Relaxed structures from a DFT study of Al(N(CH3)2)2Cl adsorbed on Al/Ir-terminated IrAl(110)

They can include metastable forms and reference structures, such as a clean host or a free molecule. Learned potentials proposed many of the starting structures, and made any amorphous part.

A slab (Al33C4ClH12Ir32N2), relaxed in rev-vdW-DF2 with the first 32 atoms held:
84
Lattice="10.4141 0 0 -3.4714 9.8185 0 0 0 25" pbc="T T F"
Ir 0.868 1.227 6
Al 3.471 1.227 6
Ir 6.075 1.227 6
Al 8.678 1.227 6
Al 0 3.682 6
Ir 2.603 3.682 6
Al 5.207 3.682 6
Ir 7.81 3.682 6
Ir -0.868 6.136 6
Al 1.736 6.136 6
Ir 4.339 6.136 6
Al 6.943 6.136 6
Al -1.736 8.591 6
Ir 0.868 8.591 6
Al 3.471 8.591 6
Ir 6.075 8.591 6
Al 0 0 8.126
Ir 2.603 0 8.126
Al 5.207 0 8.126
Ir 7.81 0 8.126
Ir -0.868 2.455 8.126
Al 1.736 2.455 8.126
Ir 4.339 2.455 8.126
Al 6.943 2.455 8.126
Al -1.736 4.909 8.126
Ir 0.868 4.909 8.126
Al 3.471 4.909 8.126
Ir 6.075 4.909 8.126
Ir -2.603 7.364 8.126
Al 0 7.364 8.126
Ir 2.603 7.364 8.126
Al 5.207 7.364 8.126
Ir 0.892 1.21 10.197
Ir 6.074 1.23 10.208
Ir 2.602 3.682 10.194
Ir 7.808 3.683 10.193
Ir -0.871 6.137 10.209
Ir 4.329 6.143 10.19
Ir 0.855 8.6 10.202
Ir 6.074 8.592 10.193
Al 3.486 1.218 10.289
Al 8.687 1.23 10.259
Al 0 3.673 10.259
Al 5.208 3.69 10.256
Al 1.718 6.146 10.279
Al 6.935 6.133 10.255
Al -1.722 8.58 10.289
Al 3.456 8.605 10.279
Ir 7.825 0.025 12.268
Ir -0.857 2.447 12.265
Ir 4.34 2.488 12.256
Ir 0.849 4.887 12.268
Ir 6.059 4.92 12.264
Ir 2.553 7.399 12.268
Ir 7.778 7.351 12.256
Ir -0.844 9.802 12.358
Al 0.031 0.018 12.511
Al 1.729 2.42 12.511
Al 6.958 2.475 12.473
Al 3.453 4.942 12.473
Al 8.664 4.888 12.472
Al 5.17 7.37 12.473
Al 5.262 0.044 12.879
Al -0.025 7.297 12.88
H 4.295 2.218 14.827
H -2.401 7.496 14.825
Al -0.251 9.383 14.761
N 5.071 0.221 14.893
N -0.259 7.421 14.894
H 1.745 6.785 15.234
H 2.856 8.353 15.231
H 6.025 2.098 15.252
H -1.719 5.902 15.251
C 5.039 1.62 15.385
C -1.591 6.991 15.384
H 7.053 0.094 15.638
H 0.508 5.591 15.644
C 0.749 6.668 15.674
C 2.643 9.333 15.671
Cl 2.084 0.374 16.404
H 4.772 1.648 16.455
H -1.708 7.233 16.454
H 0.764 6.996 16.728
H 2.34 9.212 16.726

A slab (Al33C4ClH12Ir32N2), relaxed in rev-vdW-DF2 with the first 32 atoms held:
84
Lattice="10.4141 0 0 -3.4714 9.8185 0 0 0 25" pbc="T T F"
Ir 0.868 1.227 6
Al 3.471 1.227 6
Ir 6.075 1.227 6
Al 8.678 1.227 6
Al 0 3.682 6
Ir 2.603 3.682 6
Al 5.207 3.682 6
Ir 7.81 3.682 6
Ir -0.868 6.136 6
Al 1.736 6.136 6
Ir 4.339 6.136 6
Al 6.943 6.136 6
Al -1.736 8.591 6
Ir 0.868 8.591 6
Al 3.471 8.591 6
Ir 6.075 8.591 6
Al 0 0 8.126
Ir 2.603 0 8.126
Al 5.207 0 8.126
Ir 7.81 0 8.126
Ir -0.868 2.455 8.126
Al 1.736 2.455 8.126
Ir 4.339 2.455 8.126
Al 6.943 2.455 8.126
Al -1.736 4.909 8.126
Ir 0.868 4.909 8.126
Al 3.471 4.909 8.126
Ir 6.075 4.909 8.126
Ir -2.603 7.364 8.126
Al 0 7.364 8.126
Ir 2.603 7.364 8.126
Al 5.207 7.364 8.126
Ir 0.868 1.234 10.196
Ir 6.073 1.22 10.203
Ir 2.597 3.678 10.203
Ir 7.794 3.693 10.192
Ir -0.867 6.134 10.195
Ir 4.354 6.125 10.192
Ir 0.874 8.594 10.196
Ir 6.072 8.592 10.195
Al 3.468 1.222 10.274
Al 8.675 1.234 10.275
Al -0.017 3.693 10.277
Al 5.194 3.664 10.254
Al 1.743 6.136 10.275
Al 6.949 6.145 10.293
Al -1.73 8.599 10.251
Al 3.488 8.579 10.277
Ir 4.332 2.445 12.268
Ir 9.532 2.487 12.272
Ir 0.848 4.913 12.282
Ir 6.072 4.906 12.302
Ir -2.584 7.392 12.253
Ir 2.639 7.362 12.272
Ir -0.876 9.806 12.274
Ir 4.349 9.801 12.282
Al 10.4 0.016 12.474
Al 1.728 2.447 12.498
Al 6.956 2.477 12.48
Al 3.488 4.93 12.48
Al 0.02 7.356 12.474
Al 1.731 9.809 12.498
Al 8.669 4.921 12.958
Al 5.221 7.359 12.958
Al 6.35 5.299 14.724
N 8.313 5.075 14.958
N 5.485 7.075 14.957
H -1.51 7.118 15.091
H 7.215 8.314 15.091
H 8.116 2.96 15.226
H 3.557 6.185 15.226
H -0.675 3.615 15.563
H -0.26 5.948 15.578
C -1.343 6.165 15.612
H 3.634 7.934 15.563
C 6.26 8.153 15.612
H 5.695 9.102 15.578
C 8.658 3.811 15.662
C 4.179 6.98 15.662
Cl 5.462 4.044 16.254
H 8.391 3.877 16.729
H -1.643 6.272 16.67
H 4.329 6.75 16.728
H 6.461 7.906 16.669

A slab (Al33C4ClH12Ir32N2), relaxed in rev-vdW-DF2 with the first 32 atoms held:
84
Lattice="10.4141 0 0 -3.4714 9.8185 0 0 0 25" pbc="T T F"
Ir 0.868 1.227 6
Al 3.471 1.227 6
Ir 6.075 1.227 6
Al 8.678 1.227 6
Al 0 3.682 6
Ir 2.603 3.682 6
Al 5.207 3.682 6
Ir 7.81 3.682 6
Ir -0.868 6.136 6
Al 1.736 6.136 6
Ir 4.339 6.136 6
Al 6.943 6.136 6
Al -1.736 8.591 6
Ir 0.868 8.591 6
Al 3.471 8.591 6
Ir 6.075 8.591 6
Al 0 0 8.126
Ir 2.603 0 8.126
Al 5.207 0 8.126
Ir 7.81 0 8.126
Ir -0.868 2.455 8.126
Al 1.736 2.455 8.126
Ir 4.339 2.455 8.126
Al 6.943 2.455 8.126
Al -1.736 4.909 8.126
Ir 0.868 4.909 8.126
Al 3.471 4.909 8.126
Ir 6.075 4.909 8.126
Ir -2.603 7.364 8.126
Al 0 7.364 8.126
Ir 2.603 7.364 8.126
Al 5.207 7.364 8.126
Ir 0.873 1.228 10.194
Ir 6.059 1.233 10.18
Al 8.682 1.229 10.231
Ir 2.608 3.675 10.195
Ir 7.783 3.706 10.211
Ir 4.381 6.113 10.232
Ir -0.882 6.155 10.194
Ir 0.864 8.592 10.194
Ir 6.087 8.578 10.209
Al 3.464 1.218 10.26
Al 0.006 3.689 10.267
Al 5.202 3.686 10.321
Al 1.74 6.135 10.252
Al -1.738 8.59 10.287
Al 3.479 8.576 10.278
Al 6.925 6.143 10.356
Ir 7.807 0.049 12.232
Ir 9.528 2.444 12.243
Ir 2.603 0.002 12.282
Ir 4.293 2.402 12.284
Ir 0.892 4.93 12.266
Ir 2.581 7.343 12.265
Al 6.903 2.441 12.409
Al -1.668 4.929 12.392
Ir 7.78 7.332 12.402
Al 1.7 2.462 12.523
Al 3.476 4.904 12.457
Ir 6.058 4.904 12.484
Al -3.464 9.802 12.463
Al 1.739 9.788 12.503
Al -0.033 7.364 12.568
Al 5.122 7.52 12.883
N 6.469 4.729 14.706
Al 6.976 6.604 14.689
H 8.574 4.263 14.786
H 7.495 2.85 14.918
N 5.344 7.652 14.9
H 6.716 9.302 15.018
H 4.376 4.717 15.141
H 5.166 3.138 15.247
C 7.607 3.919 15.189
H 3.594 6.447 15.164
H 4.989 9.743 15.185
C 5.295 4.216 15.448
C 5.746 8.98 15.433
C 4.141 7.254 15.666
H 3.446 8.109 15.724
H 7.67 3.996 16.288
Cl -2.186 6.926 16.425
H 5.445 4.362 16.534
H 5.871 8.921 16.527
H 4.402 6.945 16.693

A slab (Al33C4ClH12Ir32N2), relaxed in rev-vdW-DF2 with the first 32 atoms held:
84
Lattice="10.4141 0 0 -3.4714 9.8185 0 0 0 25" pbc="T T F"
Ir 0.868 1.227 6
Al 3.471 1.227 6
Ir 6.075 1.227 6
Al 8.678 1.227 6
Al 0 3.682 6
Ir 2.603 3.682 6
Al 5.207 3.682 6
Ir 7.81 3.682 6
Ir -0.868 6.136 6
Al 1.736 6.136 6
Ir 4.339 6.136 6
Al 6.943 6.136 6
Al -1.736 8.591 6
Ir 0.868 8.591 6
Al 3.471 8.591 6
Ir 6.075 8.591 6
Al 0 0 8.126
Ir 2.603 0 8.126
Al 5.207 0 8.126
Ir 7.81 0 8.126
Ir -0.868 2.455 8.126
Al 1.736 2.455 8.126
Ir 4.339 2.455 8.126
Al 6.943 2.455 8.126
Al -1.736 4.909 8.126
Ir 0.868 4.909 8.126
Al 3.471 4.909 8.126
Ir 6.075 4.909 8.126
Ir -2.603 7.364 8.126
Al 0 7.364 8.126
Ir 2.603 7.364 8.126
Al 5.207 7.364 8.126
Ir 0.861 1.238 10.186
Ir 6.097 1.212 10.218
Ir 2.598 3.683 10.194
Ir 7.814 3.685 10.199
Ir -0.872 6.132 10.2
Ir 4.319 6.144 10.195
Ir 0.878 8.583 10.201
Ir 6.054 8.604 10.214
Al 3.487 1.223 10.279
Al 8.675 1.235 10.295
Al 0.001 3.689 10.268
Al 5.208 3.682 10.262
Al 1.722 6.126 10.266
Al 6.94 6.135 10.273
Al -1.734 8.59 10.253
Al 3.458 8.604 10.31
Ir -0.852 2.49 12.279
Ir 4.339 2.475 12.27
Ir 0.862 4.915 12.288
Ir 6.064 4.899 12.274
Ir 2.596 7.381 12.343
Ir 7.8 7.391 12.265
Ir -0.879 9.817 12.252
Al 0.015 0.032 12.436
Ir 7.742 0.041 12.36
Al 5.207 7.313 12.427
Al 1.749 2.465 12.503
Al 6.929 2.475 12.488
Al 3.463 4.928 12.522
Al 8.664 4.939 12.522
Al 0.006 7.38 12.475
Al 5.095 0.051 12.927
Al 2.922 8.102 14.686
Cl 4.899 9.246 14.85
N 1.715 9.61 14.949
H 0.02 8.309 15.077
H 6.602 1.361 15.25
H 1.765 5.115 15.299
H 3.153 0.185 15.467
H 4.34 5.223 15.541
H 4.904 1.799 15.584
C 0.433 9.202 15.569
C 5.657 0.996 15.671
H 0.842 6.461 16.008
N 2.935 6.784 15.969
C 1.788 5.907 16.091
C 4.169 6.068 16.248
H 5.04 6.735 16.182
H 0.581 8.979 16.64
H 5.816 0.77 16.74
H 1.796 5.39 17.069
H 4.141 5.634 17.265

A slab (Al33C4ClH12Ir32N2), relaxed in rev-vdW-DF2 with the first 32 atoms held:
84
Lattice="10.4141 0 0 -3.4714 9.8185 0 0 0 25" pbc="T T F"
Ir 0.868 1.227 6
Al 3.471 1.227 6
Ir 6.075 1.227 6
Al 8.678 1.227 6
Al 0 3.682 6
Ir 2.603 3.682 6
Al 5.207 3.682 6
Ir 7.81 3.682 6
Ir -0.868 6.136 6
Al 1.736 6.136 6
Ir 4.339 6.136 6
Al 6.943 6.136 6
Al -1.736 8.591 6
Ir 0.868 8.591 6
Al 3.471 8.591 6
Ir 6.075 8.591 6
Al 0 0 8.126
Ir 2.603 0 8.126
Al 5.207 0 8.126
Ir 7.81 0 8.126
Ir -0.868 2.455 8.126
Al 1.736 2.455 8.126
Ir 4.339 2.455 8.126
Al 6.943 2.455 8.126
Al -1.736 4.909 8.126
Ir 0.868 4.909 8.126
Al 3.471 4.909 8.126
Ir 6.075 4.909 8.126
Ir -2.603 7.364 8.126
Al 0 7.364 8.126
Ir 2.603 7.364 8.126
Al 5.207 7.364 8.126
Ir 0.848 1.235 10.195
Ir 6.07 1.223 10.199
Ir 2.582 3.696 10.214
Ir 7.821 3.674 10.202
Ir -0.846 6.121 10.217
Ir 4.332 6.147 10.186
Ir 0.871 8.595 10.199
Ir 6.07 8.592 10.194
Al 3.469 1.226 10.273
Al 8.666 1.217 10.267
Al -0.013 3.695 10.311
Al 5.208 3.681 10.253
Al 1.733 6.145 10.294
Al 6.959 6.131 10.279
Al -1.735 8.59 10.263
Al 3.473 8.599 10.268
Ir 7.805 0.006 12.286
Ir -0.872 2.471 12.346
Ir 4.328 2.482 12.265
Ir 6.063 4.907 12.253
Ir -2.603 7.381 12.272
Ir 2.62 7.4 12.277
Ir -0.878 9.808 12.274
Al 1.737 2.404 12.423
Al 3.487 4.941 12.436
Ir 0.8 4.954 12.361
Al 5.193 0.03 12.522
Al 10.406 0.016 12.523
Al 6.949 2.469 12.476
Al -0.014 7.385 12.487
Al 5.221 7.374 12.504
Al 8.564 4.954 12.931
Al -0.523 3.201 14.686
Cl 1.431 4.389 14.844
N 8.657 4.685 14.952
H 7 3.336 15.079
H -0.38 6.286 15.261
H 8.852 0.162 15.361
H 6.609 5.023 15.46
H 0.998 0.373 15.56
C 7.384 4.244 15.568
H -2.087 6.682 15.598
C -1.316 5.896 15.681
H 7.878 1.5 16.01
N -0.455 1.893 15.975
C 8.84 0.982 16.121
H 1.651 1.915 16.178
C 0.802 1.221 16.257
H 7.534 4.028 16.64
H -1.151 5.669 16.748
H 8.858 0.503 17.118
H 0.794 0.8 17.28
